Relaxed structures from a DFT study of these cases:
- W on In's site with added H near the interface of amorphous Al2O3 on bixbyite In2O3(001)
- W on In's site near the interface of amorphous Al2O3 on bixbyite In2O3(001)

They can include metastable forms and reference structures, such as a clean host or a free molecule. Learned potentials proposed many of the starting structures, and made any amorphous part.

A periodic cell (Al44HIn47O138W, charge +2), relaxed in r2SCAN:
231
Lattice="10.1571 0 0 0 10.1571 0 0 0 26.5713" pbc="T T T"
O 6.511 4.088 0.083
O 1.99 4.525 0.291
O 3.904 9.505 0.321
In 2.707 7.809 0.948
In 7.899 2.737 1.099
In 0.108 4.992 1.094
In 7.629 7.792 1.145
In 0.236 9.869 1.052
In 5.316 0.601 1.23
In 2.727 2.794 1.247
In 5.385 5.465 1.275
O 9.337 1.278 2.066
O 1.234 6.472 2.12
O 6.332 9.13 2.12
O 4.234 4.052 2.209
O 4.036 6.82 2.326
O 1.747 9.202 2.384
O 3.697 1.357 2.527
O 8.761 4.161 2.465
O 6.831 6.37 2.519
O 9.104 8.694 2.456
O 6.535 1.774 2.605
O 1.395 3.665 2.678
In 7.852 0.154 3.301
In 2.691 5.271 3.293
In 0.51 7.79 3.627
In 4.953 2.698 3.744
In 10.004 2.692 3.657
In 5.552 7.784 3.652
In 2.697 0.173 3.964
In 7.826 5.247 4.044
O 4.037 8.747 4.729
O 1.381 1.72 4.798
O 6.478 3.701 4.812
O 9.146 6.825 4.783
O 6.83 9.21 4.834
O 8.778 1.286 4.851
O 3.69 4.163 4.884
O 1.763 6.373 4.858
O 9.244 4.048 5.238
O 6.356 6.458 5.222
O 1.288 9.126 5.181
O 4.132 1.355 5.252
In 0.195 0.514 6.18
In 2.716 2.722 6.178
In 7.817 2.714 6.191
In 5.261 4.912 6.205
In 0.199 5.598 6.183
In 2.71 7.794 6.17
In 7.798 7.789 6.171
In 5.265 9.98 6.161
O 6.379 1.368 7.134
O 9.233 9.133 7.138
O 1.295 4.06 7.191
O 4.141 6.449 7.166
O 1.751 1.298 7.547
O 3.691 9.213 7.506
O 9.147 1.763 7.632
O 4.06 3.67 7.641
O 6.841 4.128 7.556
O 8.78 6.372 7.552
O 1.391 6.829 7.622
O 6.464 8.746 7.603
In 7.804 0.17 8.317
In 2.724 5.247 8.368
In 0.542 2.713 8.721
In 5.6 2.689 8.705
In 4.915 7.792 8.68
In 10.011 7.8 8.699
In 2.724 0.176 9.036
In 7.832 5.234 9.063
O 6.827 1.241 9.877
O 4.061 1.73 9.907
O 3.677 6.368 9.927
O 6.456 6.81 9.86
O 1.377 8.774 9.867
O 8.777 9.239 9.889
O 9.196 3.68 9.96
O 1.795 4.134 9.972
O 1.283 1.381 10.322
O 6.427 4.031 10.3
O 9.234 6.447 10.347
O 4.147 9.135 10.265
In 5.251 5.561 11.143
In 5.259 0.485 11.228
In 7.83 2.617 11.187
In 0.264 4.937 11.236
In 2.753 7.833 11.229
In 7.778 7.846 11.168
In 0.161 10.009 11.228
In 2.701 2.663 11.293
O 4.198 4.012 12.195
O 6.318 9.058 12.232
O 1.373 6.453 12.289
O 9.237 1.356 12.379
O 6.477 1.725 12.549
O 7.018 6.172 12.609
O 9.094 8.765 12.608
O 4.185 6.873 12.652
O 1.721 9.197 12.659
O 3.634 1.335 12.826
O 1.345 3.705 12.793
O 8.511 4.002 12.829
In 2.876 5.28 13.287
In 7.712 0.118 13.425
In 5.009 2.708 13.728
In 0.412 7.798 13.662
In 10.107 2.573 13.903
In 5.525 7.87 13.916
W 7.769 5.252 14.003
In 2.617 0.088 14.207
O 9.222 6.205 14.333
O 7.157 8.806 14.821
O 6.67 3.727 14.883
O 4.059 4.595 14.93
H 1.005 5.745 14.958
O 4.248 9.216 15.008
O 5.964 1.409 15.142
O 6.344 6.116 15.063
O 1.863 6.176 15.113
O 1.099 1.234 15.158
O 8.675 0.924 15.28
O 9.005 3.61 15.485
O 0.912 8.69 15.554
Al 7.508 2.24 15.72
Al 4.858 0.378 16.044
Al 5.759 4.759 16.097
Al 10.092 0.054 16.159
O 1.481 3.751 16.258
Al 2.974 4.767 16.331
O 3.45 1.337 16.388
Al 7.337 8.964 16.508
Al 9.986 4.48 16.691
Al 1.33 7.219 16.711
Al 1.873 1.989 16.785
O 10.066 6.198 16.933
O 8.959 9.136 17.149
O 4.5 4.076 17.214
O 6.054 10.022 17.238
O 7.226 4.888 17.334
O 6.762 7.605 17.399
O 7.233 2.154 17.488
O 2.661 6.092 17.502
O 0.633 0.94 17.601
O 1.212 8.262 18.202
O 9.557 3.783 18.286
Al 7.428 6.316 18.346
Al 7.78 3.526 18.407
O 2.272 2.826 18.454
Al 4.03 3.144 18.643
Al 9.632 8.289 18.582
O 4.099 8.524 18.599
Al 6.502 0.889 18.68
Al 5.745 8.216 18.782
O 4.891 1.709 19.298
Al 0.848 3.54 19.337
Al 2.762 5.816 19.253
Al 2.581 8.684 19.318
Al 0.692 0.687 19.388
O 8.752 6.966 19.419
O 6.094 6.593 19.48
O 6.71 9.458 19.593
O 6.748 3.948 19.727
O 2.343 0.207 19.84
O 3.933 4.532 19.758
O 9.623 9.589 19.782
O 7.642 1.488 19.995
O 1.348 5.047 19.994
O 0.233 2.168 20.245
O 2.437 7.22 20.32
Al 3.948 0.959 20.804
Al 5.96 5.388 20.764
Al 8.079 9.914 20.765
Al 6.513 2.59 20.965
Al 8.54 6.831 21.296
O 3.16 2.469 21.56
Al 3.822 4.267 21.589
O 4.497 6.136 21.573
O 5.584 1.207 21.721
Al 9.291 2.282 21.687
Al 1.627 6.215 21.681
O 5.512 3.893 21.835
O 7.386 5.649 21.771
O 7.789 8.395 21.808
O 3.771 9.479 21.78
O 10.036 6.216 22.036
O 9.081 0.566 22.094
O 7.788 2.978 22.11
Al 4.017 7.683 22.257
O 0.149 3.429 22.546
O 2.374 4.706 22.463
Al 1.827 2.861 22.794
O 1.469 0.977 22.898
O 2.38 7.397 22.861
Al 2.926 0.002 23.192
Al 6.986 4.225 23.159
Al 10.156 0.089 23.429
Al 9.961 5 23.431
Al 6.92 8.325 23.422
Al 5.735 1.197 23.491
O 5.201 7.814 23.595
O 0.103 8.584 23.95
O 6.914 10.057 24.006
O 4.102 0.949 24.094
O 6.191 2.742 24.166
O 8.457 4.677 24.214
O 6.154 5.425 24.168
O 7.962 7.384 24.451
O 1.714 3.194 24.568
O 0.902 5.884 24.55
Al 1.759 7.738 24.569
O 2.483 9.391 24.657
O 9.523 1.102 24.79
Al 4.854 6.393 24.896
O 4.112 4.604 25.201
Al 2.346 4.915 25.212
Al 7.494 5.802 25.31
Al 7.952 0.405 25.388
Al 9.449 7.806 25.41
O 3.145 6.828 25.462
Al 0.513 2.306 25.569
Al 5.28 3.308 25.566
Al 3.249 0.512 25.74
O 6.035 6.759 26.297
O 0.892 8.094 26.312
O 8.627 9.191 26.305
O 4.245 2.046 26.413
O 1.625 1.214 26.515
O 6.961 1.231 26.51
O 9.626 3.278 26.544
O 8.815 6.372 26.554

A periodic cell (Al44HIn47O138W, charge +2), relaxed in r2SCAN:
231
Lattice="10.1571 0 0 0 10.1571 0 0 0 26.5713" pbc="T T T"
O 6.492 4.04 0.124
O 1.968 4.532 0.29
O 3.882 9.485 0.346
In 2.684 7.782 0.951
In 7.878 2.703 1.115
In 0.083 4.974 1.084
In 7.605 7.765 1.142
In 0.218 9.843 1.065
In 5.298 0.579 1.246
In 2.71 2.79 1.239
In 5.352 5.438 1.259
O 9.318 1.247 2.102
O 1.201 6.443 2.147
O 6.313 9.103 2.145
O 4.21 4.037 2.24
O 4.01 6.798 2.338
O 1.722 9.174 2.418
O 8.746 4.135 2.49
O 6.8 6.342 2.532
O 9.077 8.663 2.477
O 3.67 1.339 2.553
O 6.513 1.744 2.632
O 1.381 3.63 2.694
In 7.83 0.122 3.323
In 2.662 5.245 3.306
In 0.484 7.764 3.648
In 9.983 2.668 3.675
In 5.526 7.754 3.664
In 4.922 2.673 3.762
In 2.673 0.149 3.987
In 7.796 5.217 4.057
O 1.351 1.693 4.841
O 6.448 3.667 4.848
O 9.12 6.799 4.819
O 4.017 8.715 4.769
O 8.751 1.255 4.888
O 3.659 4.134 4.92
O 1.74 6.344 4.889
O 6.805 9.181 4.872
O 1.263 9.098 5.223
O 4.107 1.325 5.292
O 9.21 4.018 5.271
O 6.328 6.427 5.251
In 0.163 0.485 6.217
In 2.686 2.693 6.213
In 7.786 2.678 6.225
In 5.23 4.881 6.233
In 0.171 5.567 6.208
In 2.688 7.761 6.204
In 7.768 7.761 6.204
In 5.241 9.947 6.199
O 6.352 1.33 7.196
O 1.261 4.029 7.228
O 4.117 6.417 7.214
O 9.2 9.108 7.194
O 1.719 1.268 7.596
O 6.807 4.093 7.593
O 8.746 6.342 7.584
O 3.668 9.178 7.56
O 9.112 1.726 7.681
O 4.027 3.639 7.685
O 1.361 6.796 7.654
O 6.439 8.714 7.655
In 7.774 0.137 8.396
In 2.69 5.217 8.413
In 4.894 7.76 8.738
In 9.983 7.77 8.737
In 0.503 2.68 8.771
In 5.564 2.655 8.753
In 2.692 0.142 9.085
In 7.791 5.205 9.097
O 6.432 6.78 9.925
O 1.359 8.731 9.896
O 6.782 1.214 9.955
O 4.021 1.697 9.95
O 9.136 3.64 9.996
O 1.735 4.102 9.993
O 3.655 6.345 9.966
O 8.757 9.194 9.962
O 6.375 4.009 10.328
O 9.22 6.406 10.348
O 4.124 9.115 10.326
O 1.252 1.331 10.373
In 5.224 5.528 11.221
In 5.199 0.476 11.321
In 2.655 2.638 11.337
In 7.752 2.619 11.268
In 0.19 4.89 11.289
In 2.739 7.803 11.284
In 7.793 7.772 11.252
In 0.165 9.937 11.315
O 4.113 3.992 12.18
O 1.365 6.419 12.273
O 6.316 9.025 12.255
O 9.185 1.315 12.364
O 6.399 1.712 12.655
O 7.071 6.139 12.663
O 4.183 6.814 12.682
O 9.128 8.687 12.704
O 1.717 9.13 12.685
O 1.269 3.659 12.755
O 3.585 1.294 12.867
O 8.461 3.929 12.883
H 9.314 5.93 13.149
In 7.716 0.087 13.415
In 2.755 5.254 13.37
In 4.902 2.718 13.833
In 0.457 7.635 13.812
In 9.965 2.657 13.918
In 5.479 7.84 13.948
W 7.983 5.367 14.103
In 2.524 0.061 14.301
O 3.928 4.362 14.818
O 6.962 8.983 14.905
O 8.743 6.917 14.96
O 4.137 9.047 15.039
O 1.019 1.4 15.091
O 6.847 3.622 15.051
O 6.347 6.052 15.082
O 8.659 1.138 15.197
O 5.735 1.316 15.247
O 9.369 4.394 15.194
O 2.04 6.332 15.169
O 1.038 8.89 15.442
Al 7.229 1.996 15.787
Al 7.914 8.113 16.041
Al 4.734 0.169 16.129
Al 10.11 0.159 16.125
O 3.283 1.161 16.247
Al 6.066 4.718 16.246
O 1.573 3.873 16.314
Al 3.052 4.914 16.283
Al 1.877 2.099 16.743
Al 0.062 4.821 16.711
Al 1.656 7.333 16.66
O 9.083 9.062 16.96
O 4.653 4.106 17.11
O 0.092 6.537 17.16
O 6.933 7.54 17.342
O 7.474 4.875 17.385
O 0.598 1.085 17.541
O 7.285 2.076 17.538
O 2.829 6.132 17.581
O 5.569 9.901 17.583
O 1.447 8.521 18.017
O 9.766 3.926 18.247
O 2.433 2.833 18.413
Al 7.997 3.455 18.439
Al 7.549 6.306 18.435
Al 9.863 8.143 18.405
Al 4.168 3.22 18.567
Al 5.811 8.297 18.62
Al 6.493 0.825 18.725
O 4.098 7.993 18.957
Al 0.733 0.724 19.296
Al 1.081 3.614 19.347
O 4.989 1.82 19.356
Al 3.29 6.217 19.4
O 6.19 6.625 19.439
O 8.882 6.955 19.438
Al 2.578 8.742 19.368
O 6.809 9.415 19.597
O 9.728 9.547 19.62
O 6.923 3.949 19.713
O 4.261 4.586 19.652
O 2.441 0.301 19.75
O 7.702 1.478 20.001
O 0.282 2.23 20.158
O 1.845 4.939 20.19
O 2.061 7.353 20.294
Al 5.928 5.353 20.633
Al 8.221 9.854 20.675
Al 3.935 1.032 20.782
Al 6.499 2.597 20.921
O 4.266 6.283 21.215
Al 8.565 6.801 21.275
Al 3.706 4.258 21.433
O 3.1 2.503 21.493
Al 9.286 2.298 21.597
Al 1.654 6.191 21.65
O 5.548 1.246 21.722
O 7.306 5.697 21.748
O 5.452 3.963 21.786
O 7.896 8.391 21.799
O 3.734 9.516 21.757
O 9.172 0.563 22.009
O 10.048 6.132 22.009
O 7.771 2.976 22.096
Al 3.993 7.739 22.211
O 0.163 3.416 22.514
O 2.482 4.7 22.651
Al 1.841 2.882 22.826
O 1.494 0.996 22.932
O 2.397 7.379 22.862
Al 6.951 4.249 23.107
Al 2.934 0.014 23.2
Al 0.009 0.096 23.403
Al 9.965 4.976 23.422
Al 6.949 8.311 23.356
Al 5.74 1.203 23.477
O 5.225 7.759 23.494
O 0.113 8.592 23.955
O 6.913 10.042 23.977
O 4.114 0.944 24.11
O 6.173 2.75 24.157
O 8.44 4.682 24.18
O 6.13 5.411 24.173
O 7.958 7.388 24.442
Al 1.76 7.727 24.547
O 1.675 3.18 24.604
O 0.869 5.894 24.569
O 2.502 9.373 24.657
O 9.501 1.081 24.777
Al 4.84 6.376 24.901
Al 2.337 4.899 25.185
O 4.118 4.602 25.308
Al 7.495 5.808 25.275
Al 7.937 0.373 25.378
Al 9.455 7.792 25.4
O 3.141 6.827 25.453
Al 0.483 2.273 25.577
Al 5.279 3.284 25.578
Al 3.241 0.49 25.751
O 6.03 6.75 26.299
O 0.888 8.091 26.328
O 8.619 9.168 26.314
O 4.232 2.02 26.433
O 1.604 1.188 26.53
O 6.948 1.19 26.518
O 9.601 3.241 26.565
O 8.801 6.355 26.55

A periodic cell (Al44HIn47O138W, charge +2), relaxed in r2SCAN:
231
Lattice="10.1571 0 0 0 10.1571 0 0 0 26.5713" pbc="T T T"
O 6.504 4.051 0.114
O 1.976 4.535 0.295
O 3.887 9.486 0.343
In 2.688 7.783 0.947
In 7.885 2.708 1.107
In 0.086 4.978 1.076
In 7.605 7.766 1.138
In 0.22 9.843 1.058
In 5.302 0.581 1.238
In 2.712 2.789 1.236
In 5.35 5.439 1.251
O 9.319 1.248 2.09
O 1.203 6.444 2.142
O 6.313 9.104 2.138
O 4.213 4.037 2.231
O 4.01 6.797 2.334
O 1.724 9.173 2.41
O 3.673 1.338 2.545
O 8.75 4.137 2.48
O 6.799 6.342 2.523
O 9.078 8.665 2.471
O 6.516 1.747 2.623
O 1.384 3.63 2.691
In 7.829 0.123 3.312
In 2.663 5.246 3.297
In 0.484 7.763 3.639
In 9.982 2.669 3.664
In 5.525 7.755 3.654
In 4.924 2.672 3.751
In 2.673 0.147 3.975
In 7.794 5.217 4.045
O 1.349 1.689 4.826
O 6.447 3.669 4.832
O 9.117 6.798 4.805
O 4.013 8.713 4.759
O 8.748 1.256 4.871
O 3.66 4.135 4.907
O 1.739 6.343 4.881
O 6.802 9.183 4.861
O 6.324 6.428 5.237
O 1.262 9.097 5.211
O 4.105 1.324 5.279
O 9.207 4.018 5.26
In 0.159 0.481 6.197
In 2.685 2.692 6.194
In 7.782 2.679 6.208
In 5.226 4.883 6.218
In 0.166 5.57 6.195
In 2.684 7.761 6.194
In 7.763 7.758 6.189
In 5.234 9.943 6.185
O 6.344 1.331 7.175
O 1.263 4.031 7.2
O 4.115 6.419 7.205
O 9.197 9.101 7.17
O 3.661 9.178 7.549
O 1.719 1.263 7.578
O 6.796 4.093 7.57
O 8.739 6.345 7.572
O 1.353 6.799 7.645
O 6.43 8.708 7.64
O 9.108 1.715 7.651
O 4.019 3.639 7.668
In 7.765 0.134 8.36
In 2.687 5.22 8.391
In 0.503 2.68 8.73
In 5.552 2.654 8.732
In 4.883 7.764 8.733
In 9.973 7.774 8.726
In 2.688 0.141 9.075
In 7.774 5.21 9.077
O 6.766 1.197 9.926
O 4.014 1.696 9.936
O 9.131 3.638 9.913
O 6.414 6.779 9.925
O 1.346 8.735 9.895
O 8.749 9.214 9.931
O 1.733 4.104 9.965
O 3.633 6.35 9.957
O 6.37 4.002 10.303
O 9.195 6.416 10.341
O 4.113 9.115 10.319
O 1.242 1.343 10.351
In 7.769 2.591 11.189
In 0.191 4.892 11.233
In 5.196 5.517 11.21
In 7.776 7.804 11.231
In 5.188 0.483 11.321
In 2.65 2.64 11.323
In 2.721 7.801 11.277
In 0.149 9.974 11.293
O 4.076 4.003 12.158
O 1.287 6.429 12.312
O 6.304 9.045 12.251
O 9.188 1.381 12.393
O 6.432 1.74 12.633
O 8.602 4.126 12.616
O 9.133 8.734 12.644
O 1.257 3.661 12.723
O 6.985 6.233 12.682
O 4.133 6.816 12.679
O 1.745 9.19 12.664
O 3.609 1.295 12.847
In 7.71 0.089 13.42
In 2.722 5.248 13.375
In 4.914 2.724 13.821
In 0.541 7.775 13.795
W 7.516 4.93 13.882
In 5.47 7.819 13.938
In 10.008 2.69 13.95
In 2.558 0.096 14.314
H 8.607 6.554 14.535
O 3.776 4.216 14.814
O 6.956 8.94 14.893
O 9.079 7.262 15.043
O 4.136 9.031 15.035
O 1.037 1.419 15.102
O 9.168 4.314 15.138
O 6.227 5.912 15.053
O 8.668 1.077 15.222
O 5.752 1.232 15.204
O 6.779 3.513 15.192
O 2.095 6.33 15.203
O 1.105 8.949 15.479
Al 7.224 1.885 15.839
Al 4.731 0.143 16.131
Al 7.977 8.223 16.075
Al 10.155 0.166 16.153
O 3.301 1.173 16.259
O 1.462 3.88 16.293
Al 2.981 4.903 16.271
Al 6.08 4.7 16.364
Al 1.877 2.121 16.736
Al 10.065 4.786 16.661
Al 1.637 7.278 16.703
O 9.111 9.132 17.05
O 4.628 4.103 17.12
O 0.076 6.477 17.211
O 6.986 7.527 17.314
O 7.51 4.864 17.427
O 0.627 1.096 17.563
O 7.264 2.037 17.573
O 2.81 6.091 17.613
O 5.584 9.874 17.578
O 1.45 8.488 18.044
O 9.731 3.891 18.252
O 2.422 2.865 18.392
Al 7.612 6.32 18.435
Al 7.99 3.408 18.479
Al 9.876 8.169 18.457
Al 4.157 3.211 18.576
Al 5.827 8.268 18.608
Al 6.476 0.799 18.75
O 4.111 7.975 18.95
Al 0.753 0.74 19.316
Al 1.061 3.636 19.325
O 4.967 1.794 19.354
Al 3.275 6.192 19.408
O 6.213 6.597 19.403
Al 2.599 8.734 19.375
O 8.899 6.982 19.477
O 6.821 9.39 19.6
O 6.894 3.92 19.722
O 4.254 4.568 19.672
O 9.755 9.563 19.667
O 2.457 0.298 19.753
O 7.694 1.466 20.015
O 0.295 2.245 20.175
O 1.824 4.949 20.189
O 2.09 7.356 20.323
Al 5.935 5.347 20.624
Al 8.226 9.857 20.691
Al 3.938 1.025 20.788
Al 6.507 2.59 20.944
O 4.294 6.278 21.219
Al 8.571 6.809 21.301
O 3.113 2.497 21.508
Al 3.727 4.248 21.453
Al 9.306 2.303 21.618
O 5.554 1.239 21.729
O 7.312 5.696 21.74
Al 1.656 6.185 21.659
O 5.466 3.959 21.804
O 7.896 8.398 21.817
O 3.74 9.511 21.762
O 9.171 0.571 22.029
O 10.052 6.133 22.028
O 7.787 2.982 22.101
Al 3.996 7.732 22.209
O 0.174 3.415 22.542
O 2.492 4.698 22.653
Al 1.853 2.879 22.834
O 1.499 0.992 22.932
O 2.407 7.369 22.874
Al 6.955 4.254 23.106
Al 2.937 0.008 23.203
Al 0.016 0.092 23.409
Al 9.967 4.975 23.436
Al 6.946 8.313 23.368
Al 5.741 1.2 23.485
O 5.223 7.763 23.501
O 0.116 8.585 23.954
O 6.914 10.042 23.986
O 4.115 0.939 24.112
O 6.178 2.749 24.158
O 8.439 4.683 24.186
O 6.131 5.415 24.171
O 7.958 7.385 24.445
O 1.698 3.172 24.613
O 0.876 5.886 24.579
Al 1.764 7.725 24.553
O 2.499 9.374 24.661
O 9.511 1.077 24.785
Al 4.843 6.383 24.899
Al 2.346 4.897 25.19
O 4.125 4.607 25.314
Al 7.492 5.803 25.282
Al 7.943 0.375 25.379
Al 9.455 7.79 25.4
O 3.145 6.829 25.461
Al 0.493 2.271 25.577
Al 5.286 3.288 25.576
Al 3.243 0.491 25.75
O 6.032 6.755 26.297
O 0.887 8.089 26.328
O 8.621 9.167 26.312
O 4.238 2.023 26.431
O 1.61 1.187 26.533
O 6.953 1.195 26.515
O 9.61 3.244 26.558
O 8.803 6.354 26.551

A periodic cell (Al44HIn47O138W, charge +4), relaxed in r2SCAN:
231
Lattice="10.1571 0 0 0 10.1571 0 0 0 26.5713" pbc="T T T"
O 9.608 3.237 0.001
O 8.813 6.349 0.014
O 6.529 4.066 0.092
O 1.972 4.533 0.3
O 3.885 9.487 0.327
In 2.694 7.784 0.946
In 7.884 2.699 1.106
In 0.087 4.97 1.093
In 7.608 7.767 1.147
In 0.224 9.844 1.058
In 5.303 0.574 1.228
In 2.716 2.785 1.226
In 5.359 5.432 1.264
O 9.319 1.241 2.095
O 1.211 6.442 2.143
O 6.313 9.103 2.146
O 4.221 4.027 2.229
O 4.013 6.792 2.338
O 1.726 9.169 2.408
O 3.677 1.332 2.537
O 8.75 4.123 2.491
O 6.804 6.337 2.536
O 9.081 8.662 2.477
O 6.521 1.741 2.617
O 1.392 3.621 2.694
In 7.831 0.116 3.309
In 2.668 5.239 3.288
In 0.486 7.756 3.632
In 4.929 2.661 3.741
In 9.988 2.657 3.658
In 5.529 7.745 3.652
In 2.679 0.139 3.963
In 7.8 5.206 4.046
O 1.352 1.674 4.826
O 6.451 3.652 4.842
O 9.126 6.788 4.817
O 4.023 8.707 4.762
O 8.753 1.238 4.883
O 3.663 4.125 4.908
O 1.746 6.327 4.884
O 6.813 9.172 4.874
O 6.334 6.417 5.25
O 1.267 9.082 5.213
O 4.114 1.314 5.278
O 9.209 4.002 5.267
In 0.163 0.463 6.186
In 2.689 2.677 6.174
In 7.788 2.66 6.2
In 5.236 4.865 6.203
In 0.174 5.553 6.179
In 2.692 7.748 6.174
In 7.773 7.746 6.185
In 5.246 9.934 6.172
O 6.357 1.306 7.187
O 1.257 4.008 7.205
O 4.13 6.402 7.201
O 9.209 9.094 7.204
O 3.678 9.156 7.55
O 1.72 1.247 7.578
O 6.804 4.069 7.594
O 8.749 6.329 7.591
O 1.368 6.782 7.644
O 9.103 1.707 7.676
O 4.028 3.617 7.666
O 6.458 8.69 7.665
In 2.696 5.197 8.343
In 7.78 0.117 8.371
In 5.561 2.627 8.71
In 0.504 2.65 8.72
In 4.902 7.743 8.703
In 9.991 7.754 8.71
In 2.695 0.119 9.048
In 7.788 5.185 9.076
O 6.782 1.178 9.944
O 4.027 1.667 9.931
O 1.77 4.067 9.943
O 3.626 6.324 9.937
O 1.357 8.712 9.9
O 9.143 3.614 10.002
O 6.419 6.752 9.965
O 8.765 9.191 9.996
O 6.382 3.982 10.333
O 4.14 9.088 10.314
O 1.239 1.308 10.356
O 9.214 6.395 10.351
In 5.159 5.475 11.139
In 7.752 2.571 11.223
In 0.256 4.889 11.161
In 2.752 7.787 11.239
In 7.792 7.771 11.227
In 5.209 0.454 11.286
In 2.648 2.599 11.286
In 0.172 9.919 11.303
O 4.086 3.961 12.153
O 1.341 6.393 12.258
O 6.319 9.008 12.281
O 9.174 1.276 12.373
O 6.397 1.708 12.648
O 1.216 3.653 12.701
O 4.198 6.77 12.666
O 1.764 9.145 12.671
O 3.556 1.265 12.838
O 7.265 6.175 12.78
O 9.122 8.591 12.808
O 8.404 3.937 12.928
In 2.737 5.212 13.335
In 7.692 0.067 13.434
In 4.833 2.665 13.801
In 0.678 7.677 13.809
In 9.989 2.621 13.882
H 8.485 7.575 14.025
In 5.411 7.861 13.951
W 7.802 5.167 14.196
In 2.531 0.101 14.323
O 3.797 4.246 14.792
O 8.721 6.942 14.768
O 6.982 8.871 14.923
O 6.799 3.603 15.01
O 0.998 1.41 15.1
O 6.239 5.944 15.077
O 2.041 6.391 15.112
O 4.116 9.049 15.08
O 8.639 1.124 15.186
O 5.714 1.26 15.197
O 9.336 4.5 15.156
O 1.044 8.925 15.46
Al 7.193 1.954 15.747
Al 10.097 0.141 16.151
Al 4.713 0.174 16.177
O 3.266 1.182 16.25
Al 7.865 8.08 16.179
O 1.482 3.894 16.3
Al 6.065 4.673 16.348
Al 2.999 4.883 16.265
Al 1.839 2.119 16.749
Al 1.656 7.333 16.665
Al 10.126 4.83 16.766
O 9.066 9.046 16.992
O 4.603 4.09 17.08
O 0.056 6.564 17.107
O 7.554 4.885 17.272
O 7.165 2.199 17.444
O 6.904 7.436 17.45
O 0.58 1.078 17.549
O 2.799 6.126 17.542
O 5.618 9.945 17.61
O 1.442 8.506 18.019
O 9.753 3.92 18.282
O 2.399 2.857 18.39
Al 9.867 8.077 18.433
Al 4.114 3.261 18.571
Al 7.984 3.418 18.553
Al 7.454 6.129 18.649
Al 6.497 0.973 18.702
Al 5.872 8.379 18.715
O 4.119 8.013 18.917
Al 0.753 0.717 19.304
O 4.98 1.904 19.359
Al 1.065 3.619 19.367
Al 3.272 6.234 19.368
Al 2.597 8.747 19.36
O 8.901 6.914 19.476
O 7.087 4.524 19.61
O 4.265 4.662 19.591
O 9.771 9.514 19.641
O 6.917 9.635 19.63
O 2.468 0.311 19.724
O 6.264 6.907 19.704
O 7.654 1.995 19.765
O 0.294 2.213 20.163
O 1.867 4.935 20.19
O 2.067 7.352 20.274
Al 8.329 9.665 20.743
Al 3.938 1.048 20.787
Al 5.93 5.535 20.772
Al 6.447 2.663 20.976
O 4.243 6.296 21.251
Al 8.59 6.733 21.315
Al 3.68 4.295 21.381
O 3.106 2.524 21.468
Al 9.29 2.339 21.583
O 5.582 1.255 21.699
O 5.449 4.001 21.697
Al 1.667 6.2 21.666
O 7.942 8.327 21.843
O 3.742 9.532 21.751
O 7.296 5.742 21.918
O 9.107 0.593 21.961
O 10.072 6.099 22.03
O 7.776 3.045 22.056
Al 3.986 7.76 22.245
O 0.169 3.424 22.504
O 2.488 4.711 22.64
Al 1.849 2.898 22.821
O 1.467 1.001 22.886
O 2.38 7.411 22.858
Al 2.906 0.025 23.187
Al 7.005 4.262 23.166
Al 10.138 0.113 23.387
Al 6.96 8.26 23.396
Al 5.742 1.179 23.474
Al 9.991 4.964 23.463
O 5.232 7.736 23.505
O 0.089 8.612 23.945
O 6.918 10.016 23.967
O 4.101 0.959 24.074
O 6.179 2.746 24.12
O 8.471 4.654 24.232
O 6.137 5.376 24.228
O 7.962 7.348 24.481
O 1.658 3.2 24.593
O 0.879 5.913 24.584
Al 1.755 7.742 24.558
O 2.494 9.389 24.645
O 9.484 1.102 24.749
Al 4.846 6.367 24.926
Al 2.342 4.917 25.205
O 4.114 4.602 25.317
Al 7.5 5.764 25.346
Al 7.938 0.367 25.374
O 3.145 6.833 25.449
Al 9.456 7.786 25.41
Al 0.479 2.278 25.571
Al 5.296 3.295 25.558
Al 3.243 0.499 25.74
O 6.029 6.755 26.32
O 0.893 8.098 26.317
O 8.624 9.172 26.315
O 4.244 2.024 26.412
O 1.606 1.193 26.512
O 6.942 1.202 26.494
